Relaxed structures from a DFT study of interstitial H next to interstitial O in HfO2 (P21/c)

They can include metastable forms, forms that only their symmetry keeps from distorting, and reference structures, such as a clean host or a free molecule. Many lattices were held, and may come from another functional. Learned potentials proposed many of the starting structures, and made any amorphous part.

A supercell with the defect (1 H, 48 Hf and 97 O atoms, net moment 1 μB), relaxed in HSE06:
146
Lattice="-4.2489 10.3633 -5.2169 4.2489 10.3633 5.2169 11.0918 -5.1816 -5.2374" pbc="T T T"
Hf 7.736 5.368 -8.849
O 6.105 6.485 -7.945
O 6.634 3.827 -7.736
O 6.615 9.059 -7.726
O 8.47 0.843 -7.035
O 3.35 6.047 -7.028
O 8.475 11.243 -7.034
O 8.347 5.774 -6.803
Hf 5.082 4.977 -6.747
Hf 5.082 10.144 -6.748
Hf 7.367 7.533 -6.374
Hf 7.307 2.364 -6.311
Hf 2.188 7.558 -6.305
O 9.054 8.647 -6.055
O 9.051 -1.724 -6.024
O 9.08 3.339 -6.04
O 3.901 3.47 -6.023
O 3.901 8.644 -6.03
O -1.219 8.682 -6.002
O 10.853 11.634 -5.355
O 10.907 -3.893 -5.338
O 10.867 1.227 -5.341
O 5.737 1.252 -5.348
O 0.619 6.445 -5.336
O 5.739 6.443 -5.342
O 10.846 6.439 -5.342
O 0.665 11.626 -5.347
O 5.736 11.625 -5.344
O 6.219 3.92 -5.117
O 1.098 9.11 -5.106
O 6.225 9.106 -5.132
O -1.898 11.642 -4.814
O 8.034 1.719 -4.413
O 2.936 6.898 -4.422
O 8.034 6.954 -4.412
O 2.94 12.09 -4.422
O 8.042 12.091 -4.433
Hf 4.668 7.985 -4.159
Hf 9.766 7.998 -4.151
Hf 9.745 -2.38 -4.134
Hf 4.649 2.809 -4.149
Hf 9.755 2.799 -4.138
Hf -0.464 7.995 -4.127
Hf -0.477 13.166 -4.128
Hf 4.647 13.175 -4.146
Hf 9.758 13.173 -4.148
Hf 6.864 0.214 -3.702
Hf 12.001 0.279 -3.71
Hf 1.758 5.406 -3.702
Hf 6.878 5.417 -3.726
Hf 11.989 5.402 -3.702
Hf 1.759 10.583 -3.701
Hf 6.872 10.576 -3.719
Hf 11.983 10.58 -3.717
Hf 6.869 15.758 -3.699
O 8.573 -0.875 -3.424
O 3.453 4.288 -3.395
O 8.6 4.328 -3.449
O 3.479 9.496 -3.43
O 8.605 9.515 -3.438
O 3.468 14.681 -3.42
O 8.577 14.668 -3.419
O -1.658 9.447 -3.339
O -2.613 12.643 -3.209
O 5.305 1.337 -2.741
O 10.42 1.354 -2.728
O 0.187 6.513 -2.724
O 5.299 6.511 -2.731
O 10.429 6.525 -2.734
O 0.162 11.682 -2.723
O 5.308 11.699 -2.742
O 10.424 11.695 -2.74
O 5.3 16.884 -2.735
O 5.774 -1.332 -2.501
O 0.657 3.853 -2.514
O 5.777 3.853 -2.501
O 10.902 3.862 -2.506
O 0.681 9.023 -2.497
O 5.787 9.027 -2.518
O 10.903 9.03 -2.51
O 0.666 14.198 -2.499
O 5.775 14.215 -2.51
O 2.545 0.921 -1.915
O 7.61 0.872 -1.819
O 2.492 6.05 -1.804
O 7.615 6.053 -1.832
O 12.743 6.069 -1.822
O 2.495 11.239 -1.82
O 7.614 11.235 -1.831
O 2.501 16.432 -1.816
Hf 4.216 10.15 -1.554
Hf 4.226 -0.209 -1.539
Hf -0.901 4.972 -1.529
Hf 4.204 4.952 -1.519
Hf 9.332 4.975 -1.545
Hf -0.908 10.108 -1.476
Hf 9.329 10.15 -1.545
Hf 4.213 15.336 -1.538
Hf -0.886 15.357 -1.538
Hf 1.303 2.361 -1.191
Hf 6.448 2.378 -1.099
Hf 11.547 2.389 -1.091
Hf 6.435 7.548 -1.105
Hf 1.33 7.567 -1.09
Hf 11.554 7.563 -1.098
Hf 1.31 12.733 -1.09
Hf 6.443 12.74 -1.106
Hf 1.331 17.937 -1.079
O 3.001 3.457 -0.772
O 8.161 3.47 -0.818
O 13.273 3.473 -0.82
O 8.154 8.641 -0.824
O 3.048 8.65 -0.813
O 3.033 13.83 -0.816
O 4.867 6.435 -0.12
O 9.99 6.439 -0.133
O 4.871 11.621 -0.138
O 5.328 3.914 0.12
O 10.466 3.93 0.1
O 0.238 9.109 0.125
O 5.354 9.103 0.092
O 10.464 9.102 0.098
O 0.249 14.299 0.112
O 5.346 14.295 0.099
O 0.231 19.491 0.133
O 0.315 3.882 0.162
O 7.18 6.892 0.777
O 12.292 6.899 0.784
O 2.045 6.979 0.814
O 2.066 12.085 0.792
O 7.19 12.072 0.759
O 2.07 17.266 0.798
Hf 3.791 8.008 1.08
Hf 8.894 7.983 1.063
Hf 3.773 13.179 1.051
H 1.228 2.965 1.452
Hf 5.998 5.403 1.518
Hf 6.014 10.574 1.48
O 2.714 4.486 1.726
O 2.626 9.514 1.815
O 7.72 9.476 1.794
O 2.61 14.676 1.803
O 4.459 6.55 2.499
O 4.444 11.702 2.468
O 4.929 9.055 2.726
Hf 3.36 10.155 3.707
